Monoclinic Ni2Co3RuSi4 from first principles

Ni2Co3RuSi4 was built from NiCo2Ge2 (Pmma; itself a constructed crystal) by replacing Ge by Si, then replacing 25% of the Co by Ru in an ordered pattern, then rearranging the Ru and Co atoms into a pattern of space group C2/m.

The geometry is from r2SCAN (VASP, 450 eV cutoff) under symmetry constraints. Values from PBEsol (VASP) and the machine-learned potential SevenNet-0 follow a separate relaxation.

Computing times, on virtual CPUs of a shared Intel Xeon server
Method | k-points | One run
r2SCAN (VASP) | 5×5×5 | not given
r2SCAN (GPAW) | 5×5×5 | 22 min on 8 CPUs
PBEsol (VASP) | 5×5×5 | not given
OFR2 (VASP) | 5×5×5 | not given
SevenNet-0 | n/a | under 1 s on 1 CPU
One run is the wall time to compute the 20-atom cell from scratch, at fixed geometry with those k-points, plus any analysis of its bands, orbitals and charges, which differs between methods.

The properties listed below are for a state with no moment on Co or Ni. The density of states is a broadened average over interpolated bands, and can be 20% or more from the value at the Fermi level itself.

The crystal is monoclinic (C2/m). Its primitive cell in fractional coordinates:
a, b, c = 6.121, 6.121, 7.541 Å; α, β, γ = 72.46°, 72.17°, 104.57°
Co 0.7446 0.2442 0.0112
Co 0.2554 0.7558 0.9888
Co 0 0 0
Co 0.5 0.5 0
Co 0.2807 0.0479 0.6713
Co 0.7193 0.9521 0.3287
Ru 0.8059 0.537 0.6571
Ru 0.1941 0.463 0.3429
Ni 0.2752 0.7752 0.5
Ni 0.7248 0.2248 0.5
Ni 0.5 0.5 0.5
Ni 0 0 0.5
Si 0.9735 0.7324 0.2942
Si 0.4689 0.2178 0.3133
Si 0.0265 0.2676 0.7058
Si 0.5311 0.7822 0.6867
Si 0.9359 0.6867 0.8823
Si 0.431 0.1818 0.8823
Si 0.569 0.8182 0.1177
Si 0.0641 0.3133 0.1177

Property | Method and value
Formation energy (eV/atom) | r2SCAN gives −0.367, PBEsol gives −0.514, SevenNet-0 gives −0.447
Volume per atom (Å³) | r2SCAN gives 11.87, PBEsol gives 11.79, SevenNet-0 gives 12.23
Density of states within 0.4 eV of E_F (states/eV per atom) | r2SCAN gives 0.53, PBEsol gives 0.62

It has no band gap in r2SCAN, and the states at the Fermi level are mainly Co d and Ni d.

At 0 K, SevenNet-0 finds it unstable, with imaginary vibration at the zone centre (down to 61i cm⁻¹).